Relaxed structures: amorphous Ge20Ga13Se56.3S10.7

A learned potential made each cell by melting and quenching, and set its density. DFT then relaxed only the atoms.

A cell of the glass (Ga10Ge16S9Se45), relaxed in r2SCAN-D3:
80
Lattice="13.2877 0 0 0 13.2877 0 0 0 13.2877" pbc="T T T"
Se 10.948 1.004 0.012
Ge 3.655 2.467 0.093
Se 8.41 12.308 0.521
S 8.225 3.686 0.63
Se 2.1 9.158 0.726
Ge 7.563 5.79 0.857
Ge 13.064 8.591 0.893
Se 12.161 10.804 1.047
Se 5.257 6.232 1.374
Ga 10.953 6.251 1.704
Se 6.295 12.262 1.665
Se 5.71 10.037 1.839
Se 5.252 2.38 1.94
S 8.872 7.105 2.023
Se 1.48 3.259 2.245
Se 11.362 4.062 2.512
Se 10.425 10.384 2.539
Ge 9.126 3.365 2.659
Se 12.809 7.477 3.03
S 12.678 0.233 3.157
Se 9.095 1.107 3.342
Ge 3.54 2.871 3.456
Ge 4.934 6.403 3.73
Ge 0.667 1.791 3.97
Se 3.434 8.252 3.999
Ge 5.562 9.348 4.19
Ge 11.733 9.306 4.215
Se 7.872 4.373 4.381
Se 2.79 1.091 4.817
Se 6.752 7.418 4.878
Se 4.025 4.624 4.98
Se 0.267 10.486 5.023
Ga 12.2 12.476 5.122
Ga 8.183 2.165 5.274
Se 10.038 8.286 5.449
Se 6.148 11.198 5.553
Se 12.763 2.807 5.79
Se 6.039 1.215 5.904
Se 9.95 12.095 5.859
Se 12.944 0.77 6.991
Se 9.491 2.537 7.291
Ga 10.494 0.339 7.549
Se 2.764 8.839 7.609
S 5.581 2.309 7.701
Ga 10.57 8.753 7.711
Se 13.053 6.372 7.898
Ge 6.462 10.6 7.877
Ge 4.494 6.601 8.069
S 2.904 4.908 8.222
S 12.297 10.078 8.394
Se 3.29 12.544 8.387
Se 7.301 5.222 8.63
Ge 0.548 8.514 8.637
S 7.008 12.566 8.734
Ga 7.588 2.772 8.799
Se 10.883 6.601 8.758
Se 8.337 9.316 8.858
Ge 4.115 10.416 8.887
Se 1.734 2.061 9.668
Se 10.717 12.775 9.809
Ga 8.58 11.594 10.022
Se 11.361 3.468 10.271
Ge 2.922 4.101 10.269
S 4.6 7.046 10.355
Ga 2.703 13.268 10.609
Ge 6.225 5.62 10.684
Se 7.806 1.745 10.922
Se 1.061 8.053 10.878
Ga 10.161 1.604 11.039
Se 5.079 3.501 11.203
Ga 0.08 2.932 11.301
Se 4.344 10.324 11.267
Se 0.761 11.933 11.301
Ge 2.039 9.989 11.792
Se 1.451 4.818 11.995
S 7.735 6.523 12.032
Se 8.256 10.634 12.194
Se 4.029 0.251 12.59
Se 11.946 6.949 12.92
Se 13.213 1.215 13.064

A cell of the glass (Ga10Ge16S8Se44), relaxed in r2SCAN-D3:
78
Lattice="13.1736 0 0 0 13.1736 0 0 0 13.1736" pbc="T T T"
Se 13.005 1.329 0.05
Se 9.671 3.543 0.106
Ge 4.601 11.458 0.069
S 11.831 6.978 0.296
Se 4.879 9.022 0.254
Se 6.85 12.123 0.366
Se 1.177 9.652 0.959
Se 5.789 5.826 1.075
Ge 11.096 2.019 1.238
Ge 10.006 7.57 1.498
Ga 3.448 5.794 1.917
Se 9.866 0.139 2.055
Se 6.472 2.092 2.075
Se 3.701 12.276 2.121
Se 10.008 9.788 2.313
Ge 5.948 12.994 2.372
Se 2.875 3.535 2.558
Se 11.9 3.243 3.122
Se 9.326 5.832 3.098
Ge 6.859 6.236 3.071
Ge 1.174 8.491 3.089
Ge 4.946 3.123 3.532
Se 12.874 6.581 3.509
Se 3.335 7.668 3.476
S 6.989 8.258 3.957
Ga 11.373 10.131 4.285
Se 6.882 11.953 4.306
Ge 10.306 0.578 4.361
S 12.335 1.503 4.404
Se 0.563 10.365 4.358
Se 6.014 4.817 4.767
Ga 8.732 7.39 5.118
Se 8.75 2.2 5.234
Se 4.679 1.497 5.419
Se 10.427 11.844 5.682
Ge 7.064 0.629 5.751
Ge 12.433 6.824 5.881
Se 2.333 4.363 5.971
Se 10.69 8.498 6.023
Se 11.551 4.718 6.634
Se 4.356 7.86 6.894
Se 8.121 5.968 6.951
Ge 3.731 2.99 7.216
Se 0.862 7.834 7.211
Ga 2.663 6.237 7.428
Se 7.627 9.464 7.373
Ge 6.477 7.465 7.76
Se 7.511 0.04 7.952
S 5.553 3.984 8.026
Se 3.986 11.709 8.066
Ga 6.324 11.153 8.403
S 2.586 1.824 8.672
Ge 11.026 4.819 9.005
S 0.454 10.935 9.128
Se 8.909 3.852 9.459
Ga 4.124 0.46 9.647
S 11.168 6.991 9.609
Se 2.489 5.436 9.683
Se 0.109 13.039 9.673
Ge 4.682 4.775 9.934
Ga 2.579 10.829 9.888
Se 6.311 6.741 10.16
Se 12.353 3.433 10.411
Se 6.078 1.527 10.524
S 3.002 8.694 10.49
Se 6.667 10.672 10.701
Se 11.005 9.852 10.885
Ga 5.266 8.822 11.002
Se 9.698 0.422 11.104
Ge 10.175 2.706 11.109
Se 5.005 3.223 11.732
Ge 10.624 7.562 11.686
Se 2.969 12.485 11.664
Ga 11.936 13.03 11.704
Se 8.521 7.53 12.772
Ga 2.596 8.255 12.817
Se 11.715 10.842 12.8
Se 2.302 5.946 13.02

A cell of the glass (Ga10Ge16S9Se45), relaxed in r2SCAN-D3:
80
Lattice="13.2877 0 0 0 13.2877 0 0 0 13.2877" pbc="T T T"
Ga 3.295 7.936 0.062
Se 12.464 3.275 0.274
Ge 11.319 1.175 0.398
Ge 4.72 10.585 0.65
Se 1.47 6.664 0.97
Ge 12.311 11.73 1.433
Se 10.592 10.046 1.511
Se 4.323 12.69 1.639
Se 4.807 8.517 1.813
Se 5.515 4.98 1.956
Ga 10.479 6.208 2.347
Se 0.933 10.699 2.283
Se 8.525 7.593 2.51
Se 11.31 0.249 2.588
S 1.455 1.406 2.62
S 9.425 4.193 2.572
Ge 7.657 5.459 2.874
Ga 2.258 12.617 2.871
Se 5.071 1.675 3.647
S 12.347 6.552 3.593
Ge 4.931 3.94 3.983
Se 2.59 4.668 4.252
Ga 1.143 2.475 4.525
Se 12.081 2.946 4.532
Se 1.899 8.429 4.867
Ge 12.736 9.158 4.927
S 6.796 5.141 5.033
Se 5.765 10.418 5.046
S 2.891 12.029 5.063
Ge 11.937 5.141 5.285
Se 8.999 12.395 5.45
Se 7.14 8.603 5.537
S 12.508 12.158 5.47
Ga 3.986 0.69 5.591
Ge 1.93 6.396 5.93
Se 9.107 2.351 6.36
Se 10.065 6.185 6.411
Ge 6.921 11.879 6.546
Ga 1.16 12.623 6.583
Se 2.003 1.715 6.65
Ge 8.4 4.549 6.65
S 0.202 5.445 6.911
Ge 10.806 11.962 6.923
Se 5.784 0.561 7.136
Se 12.715 8.907 7.368
Se 10.551 9.718 7.704
Se 3.566 6.398 7.817
Ge 6.481 8.614 7.817
Se 4.08 8.668 8.152
Se 7.149 4.938 8.62
Se 1.364 11.473 8.641
Ge 9.57 1.843 8.659
Se 7.11 10.753 8.657
Se 11.191 0.144 8.781
Se 3.48 12.528 9.014
Se 7.822 7.133 9.116
Se 3.933 3.456 9.635
Se 7.54 1.532 9.757
Se 10.475 3.623 10.124
Ga 2.695 5.509 10.138
S 0.687 1.818 10.222
S 0.421 5.541 10.642
Se 9.315 9.555 11.08
Ge 2.686 2.043 11.179
Ga 12.704 3.347 11.215
Se 3.71 13.22 11.232
Se 4.328 6.619 11.461
Ga 8.553 2.744 11.577
Se 13.034 9.14 11.656
Ga 4.98 4.254 11.883
Se 7.367 9.058 12.244
Se 3.165 10.026 12.236
Se 7.283 4.645 12.254
Ge 0.042 6.942 12.489
Se 12.612 12.734 12.602
Ge 10.915 8.981 12.733
Se 10.996 6.522 13.11
Se 3.289 3.127 13.18
Se 6.91 11.179 13.229
Se 9.036 1.187 13.276

A cell of the glass (Ga10Ge16S8Se44), relaxed in r2SCAN-D3:
78
Lattice="13.1736 0 0 0 13.1736 0 0 0 13.1736" pbc="T T T"
Ge 10.925 6.46 0.184
Ge 1.232 7.893 0.184
Se 1.526 12.357 0.232
Se 7.757 0.588 0.416
Se 11.65 4.38 1.114
Ge 11.528 9.997 1.12
S 5.217 6.764 1.362
Ga 9.899 0.198 1.466
Se 1.765 5.995 1.591
Se 10.172 8.12 1.639
Se 4.959 11.198 1.595
Se 0.628 9.608 1.718
Se 4.195 1.714 1.75
Ge 6.002 0.155 1.901
S 7.88 3.93 2.599
Se 10.697 11.506 2.714
Ge 10.101 3.921 2.823
Se 4.012 7.956 2.77
Se 1.058 3.106 3.229
Se 0.465 6.869 3.334
Ge 5.578 9.682 3.289
Se 10.264 1.622 3.586
Se 7.721 8.789 3.714
Ge 7.978 2.268 4.141
Se 6.61 0.365 4.192
Se 2.708 12.945 4.243
Ge 13.098 4.835 4.452
Se 10.75 4.996 4.82
Ge 1.887 1.857 5.076
Se 5.157 10.489 5.484
S 11.965 9.572 5.564
Se 3.899 3.28 5.694
Se 2.476 9.197 5.934
Ge 6.973 8.953 5.969
Ge 1.935 11.552 6.031
Se 12.604 11.623 6.148
Se 13.088 1.527 6.314
Se 7.837 3.226 6.261
S 0.628 5.288 6.528
Se 6.556 6.805 6.811
Ge 0.344 8.681 6.946
Ga 5.813 2.207 7.022
S 8.468 10.214 7.01
Se 9.779 0.138 7.445
Ga 13.122 3.465 7.767
Se 5.723 0.058 7.856
Ge 3.471 4.412 7.88
Se 2.442 12.222 8.193
Se 3.037 6.639 8.407
Ga 0.181 11.588 8.676
Ga 5.292 7.428 8.753
Ga 7.847 0.284 8.897
Se 5.603 3.851 8.892
Se 2.068 2.906 8.978
S 11.32 3.701 8.961
Se 5.343 9.762 9.113
Ge 7.711 9.896 9.095
Ga 10.571 1.598 9.175
Se 13.012 9.261 9.175
S 8.91 8.072 9.609
Se 12.671 0.322 9.96
Se 8.56 1.978 10.431
Se 8.194 11.665 10.539
Ga 4.103 2.887 10.573
S 5.859 6.453 10.906
Se 4.322 0.644 11.185
Ge 7.854 7.455 11.426
Se 12.714 7.017 11.899
Se 2.864 8.739 11.879
Se 11.375 10.634 12.063
Se 3.417 4.419 12.238
Se 9.03 5.576 12.245
Ga 12.583 12.705 12.282
Ga 4.971 7.907 12.575
Se 1.568 3.021 12.659
Se 7.027 9.276 12.689
Ge 2.865 1.055 13.015
Se 11.265 1.321 13.09

A cell of the glass (Ga10Ge15S8Se43), relaxed in r2SCAN-D3:
76
Lattice="13.0613 0 0 0 13.0613 0 0 0 13.0613" pbc="T T T"
Ga 12.127 7.538 0.252
S 11.263 5.407 0.644
Ge 7.689 2.533 0.791
Se 1.924 3.882 0.758
Se 1.362 7.691 0.874
Ge 4.717 10.063 0.869
Se 7.221 11.055 0.874
Se 1.042 12.307 0.857
Se 5.518 1.752 1.345
Se 10.8 9.217 1.307
Se 10.331 12.406 1.917
Se 5.424 7.937 2.056
Ge 6.061 12.725 2.325
Se 9.186 2.957 2.514
Ge 12.525 12.913 2.566
Se 4.125 11.538 2.798
Se 13.03 2.086 3.222
Se 8.947 6.85 3.442
Ga 9.276 0.776 3.478
Ge 10.618 8.538 3.532
Se 4.549 5.424 4.164
Ge 4.66 7.819 4.206
Se 0.037 11.231 4.224
Se 12.629 5.785 4.317
Se 7.212 12.976 4.322
S 12.611 7.979 4.403
Se 2.676 8.927 4.851
Se 9.506 10.056 5.043
Ga 12.777 1.796 5.544
Ge 11.22 11.541 5.625
Se 10.42 0.746 5.698
Se 8.568 6.502 5.733
Se 5.413 4.708 6.223
Se 5.996 8.632 6.175
Se 9.539 4.45 6.312
S 1.282 0.514 6.519
Ge 11.763 5.268 6.478
Ge 3.733 9.286 6.933
Se 13.058 3.494 7.203
Se 4.472 1.574 7.655
Ga 5.521 6.741 7.669
Se 3.645 11.47 7.686
Se 3.804 3.812 7.779
Se 12.106 7.189 7.816
Se 11.965 11.013 7.956
Ga 0.077 0.213 8.32
Se 3.262 7.374 8.332
Se 6.66 1.607 8.523
Se 8.925 9.238 8.788
Se 11.127 1.372 8.984
Se 7.162 5.976 9.129
Se 8.264 11.454 9.393
Ge 10.571 12.258 9.603
Ge 11.869 6.341 10.019
Ga 3.156 11.501 10.06
S 10.154 4.967 10.219
Se 1.492 0.377 10.306
Ge 7.514 8.002 10.295
S 5.803 9.418 10.322
Se 0.727 4.991 10.742
Ga 3.874 8.294 10.686
Ge 5.875 2.081 10.82
S 2.235 9.75 11.032
S 11.888 8.196 11.134
Se 4.792 12.753 11.389
S 11.41 11.521 11.52
Se 8.145 1.202 11.735
Se 4.266 6.255 11.808
Ga 7.051 12.073 11.754
Ge 12.889 0.073 12.084
Ga 9.428 5.61 12.269
Se 8.384 7.824 12.427
Se 11.571 1.939 12.607
Ge 2.123 5.908 12.653
Ga 12.839 3.902 12.773
Se 7.326 4.579 12.826

A cell of the glass (Ga10Ge16S9Se45), relaxed in r2SCAN-D3:
80
Lattice="13.2877 0 0 0 13.2877 0 0 0 13.2877" pbc="T T T"
Se 1.048 11.369 0.097
Se 4.59 11.622 0.075
Se 8.318 13.009 0.118
Se 8.35 9.225 0.237
Se 12.46 8.127 0.379
Ge 12.187 10.447 0.436
Se 6.488 5.838 0.594
Ga 10.186 7.569 0.699
Se 5.719 1.975 1.084
Se 9.204 3.167 1.758
Ge 4.96 13.147 1.792
Se 12.825 1.078 2.092
S 3.424 5.352 2.434
Se 2.658 9.501 2.403
Se 11.166 11.127 2.493
Se 12.335 4.859 2.794
Se 9.217 7.075 2.835
Ge 10.006 4.894 3.098
Se 6.854 11.894 3.085
Ga 3.237 7.471 3.218
Se 13.019 12.35 3.244
Se 3.236 0.081 3.316
Ga 3.309 11.121 4.12
Se 6.48 2.263 4.536
Se 10.163 0.539 4.628
Ge 3.193 5.04 4.626
Se 5.659 10.604 4.661
Ge 7.68 0.328 4.772
Ge 12.712 5.476 5.041
Se 4.863 6.872 5.079
S 9.292 4.249 5.231
Se 1.498 6.629 5.167
Se 2.844 2.917 5.391
Ga 10.781 2.666 5.984
Se 11.514 7.253 5.981
Se 1.724 10.836 5.954
S 12.816 3.574 6.185
Ga 4.955 2.246 6.4
Se 3.887 8.508 6.647
Se 8.282 9.088 6.728
Se 0.962 12.942 6.676
Se 7.675 12.465 6.838
Ga 9.838 5.869 6.891
Ge 9.993 12.965 6.945
Se 7.71 6.88 7.168
Se 4.652 0.056 7.326
Se 11.27 11.149 7.74
Se 5.663 3.959 7.892
Se 10.542 1.607 8.106
S 1.847 5.733 8.284
Ge 2.586 0.149 8.384
Se 5.121 8.761 8.568
Ga 3.551 4.306 8.742
Ge 9.49 9.821 8.654
Se 1.863 2.423 8.863
Se 10.211 4.693 8.98
Se 7.86 11.06 9.945
Se 10.869 8.398 9.979
S 2.443 12.075 10.112
Ge 9.578 6.465 10.342
S 7.425 7.049 10.302
Ge 1.618 5.969 10.471
Ge 3.989 7.757 10.462
S 5.579 0.716 10.605
Se 1.715 8.303 10.849
Se 3.944 5.358 11.037
Ga 0.942 2.529 11.098
Se 7.986 3.032 11.346
Se 12.347 1.169 11.536
Ga 3.801 13.1 11.622
Se 0.125 4.712 11.664
Se 11.214 11.332 11.752
Ge 8.903 11.177 12.044
S 5.024 8.738 12.165
Ge 6.793 1.292 12.34
Ge 6.895 7.553 12.395
S 10.099 5.775 12.468
Se 2.47 1.599 12.815
Ga 8.317 4.417 13.224
Ge 0.42 0.368 13.272
